Relaxed surfaces of B14Se5 (P21/m)

Miller indices refer to the conventional cell with roughly a = 7.2 Å, b = 9.4 Å, c = 7.2 Å, beta = 93.8°. A slab's termination, or an adsorbate's site, needn't be the most stable one. Unless it was free, the lattice is the bulk crystal's, which may come from another functional.

A (001) slab (56 B and 20 Se atoms), relaxed in r2SCAN+rVV10:
76
Lattice="7.2274 0 0 0 9.4181 0 0 0 28.4217" pbc="T T F"
Se 1.497 2.355 6.909
Se 5.815 0.789 8.824
Se 5.815 3.92 8.824
Se 2.206 5.49 8.834
Se 2.206 8.637 8.834
B 1.482 2.355 8.85
B 5.058 7.064 9.089
B 0.213 1.489 9.815
B 4.666 2.355 9.817
B 0.213 3.221 9.815
B 1.075 7.064 9.815
B 1.857 0.931 9.863
B 2.954 2.355 9.886
B 1.857 3.778 9.863
B 5.457 5.608 9.888
B 3.802 6.186 9.87
B 6.567 7.064 9.879
B 3.802 7.941 9.87
B 5.457 8.52 9.888
B 0.873 0.92 11.344
B 7.001 2.355 11.321
B 0.873 3.789 11.344
B 2.513 1.486 11.417
B 5.288 2.355 11.413
B 2.513 3.223 11.417
B 4.479 5.621 11.4
B 6.133 6.187 11.406
B 1.652 7.064 11.43
B 3.372 7.064 11.407
B 6.133 7.94 11.406
B 4.479 8.506 11.4
B 1.24 2.355 12.331
Se 4.13 0.794 12.42
Se 4.13 3.915 12.42
Se 0.524 5.485 12.383
B 4.863 7.064 12.36
Se 0.524 8.642 12.383
Se 0.368 2.355 14.145
Se 5.502 7.064 14.277
Se 5.345 0.776 16.039
Se 5.345 3.933 16.039
Se 1.739 5.503 16.002
Se 1.739 8.624 16.002
B 1.006 2.355 16.062
B 4.629 7.064 16.091
B 1.39 0.912 17.021
B 6.964 1.478 17.016
B 2.497 2.355 17.014
B 4.218 2.355 16.992
B 6.964 3.231 17.016
B 1.39 3.797 17.021
B 3.356 6.195 17.004
B 0.581 7.064 17.008
B 3.356 7.932 17.004
B 4.996 5.629 17.078
B 6.096 7.064 17.101
B 4.996 8.498 17.078
B 0.412 0.898 18.534
B 6.53 2.355 18.542
B 0.412 3.811 18.534
B 2.915 7.064 18.535
B 2.067 1.477 18.552
B 4.795 2.355 18.607
B 2.067 3.232 18.552
B 4.013 5.64 18.559
B 5.656 6.198 18.607
B 1.203 7.064 18.604
B 5.656 7.93 18.607
B 4.013 8.487 18.559
B 0.811 2.355 19.332
Se 3.663 0.781 19.588
Se 3.663 3.928 19.588
Se 0.054 5.498 19.597
B 4.387 7.064 19.571
Se 0.054 8.629 19.597
Se 4.372 7.064 21.513

A (001) slab (56 B and 20 Se atoms), relaxed in r2SCAN+rVV10:
76
Lattice="7.2274 0 0 0 9.4181 0 0 0 28.1419" pbc="T T F"
Se 5.016 7.064 6.788
Se 5.794 0.776 8.683
Se 5.794 3.933 8.683
Se 2.212 5.502 8.689
B 5.058 7.064 8.731
Se 2.212 8.625 8.689
B 1.467 2.355 8.923
B 1.852 0.902 9.735
B 0.194 1.478 9.676
B 4.682 2.355 9.672
B 0.194 3.231 9.676
B 1.852 3.807 9.735
B 5.448 5.638 9.73
B 3.807 6.196 9.719
B 1.042 7.064 9.673
B 6.55 7.064 9.733
B 3.807 7.931 9.719
B 5.448 8.489 9.73
B 2.956 2.355 9.751
B 0.86 0.91 11.213
B 6.988 2.355 11.183
B 0.86 3.799 11.213
B 4.476 5.631 11.244
B 4.476 8.496 11.244
B 2.511 1.479 11.285
B 5.271 2.355 11.281
B 2.511 3.23 11.285
B 6.119 6.195 11.255
B 1.654 7.064 11.273
B 3.367 7.064 11.252
B 6.119 7.932 11.255
B 1.233 2.355 12.181
Se 0.51 5.492 12.244
B 4.849 7.064 12.223
Se 0.51 8.636 12.244
Se 4.132 0.787 12.275
Se 4.132 3.922 12.275
Se 0.382 2.355 14.007
Se 5.487 7.064 14.135
Se 5.36 0.783 15.898
B 1.021 2.355 15.919
Se 5.36 3.926 15.898
Se 1.737 5.496 15.867
Se 1.737 8.631 15.867
B 4.636 7.064 15.961
B 1.394 0.922 16.898
B 6.978 1.486 16.887
B 2.503 2.355 16.89
B 4.216 2.355 16.868
B 6.978 3.223 16.887
B 1.394 3.787 16.898
B 5.009 5.619 16.929
B 3.358 6.188 16.857
B 0.599 7.064 16.86
B 3.358 7.939 16.857
B 5.009 8.508 16.929
B 6.109 7.064 16.959
B 0.421 0.929 18.412
B 2.063 1.487 18.423
B 6.546 2.355 18.409
B 2.063 3.222 18.423
B 0.421 3.78 18.412
B 4.018 5.611 18.406
B 2.913 7.064 18.391
B 4.018 8.516 18.406
B 4.828 2.355 18.469
B 5.675 6.187 18.466
B 1.188 7.064 18.47
B 5.675 7.94 18.466
B 4.402 7.064 19.219
B 0.811 2.355 19.411
Se 3.658 0.793 19.453
Se 3.658 3.916 19.453
Se 0.075 5.485 19.458
Se 0.075 8.642 19.458
Se 0.853 2.355 21.354
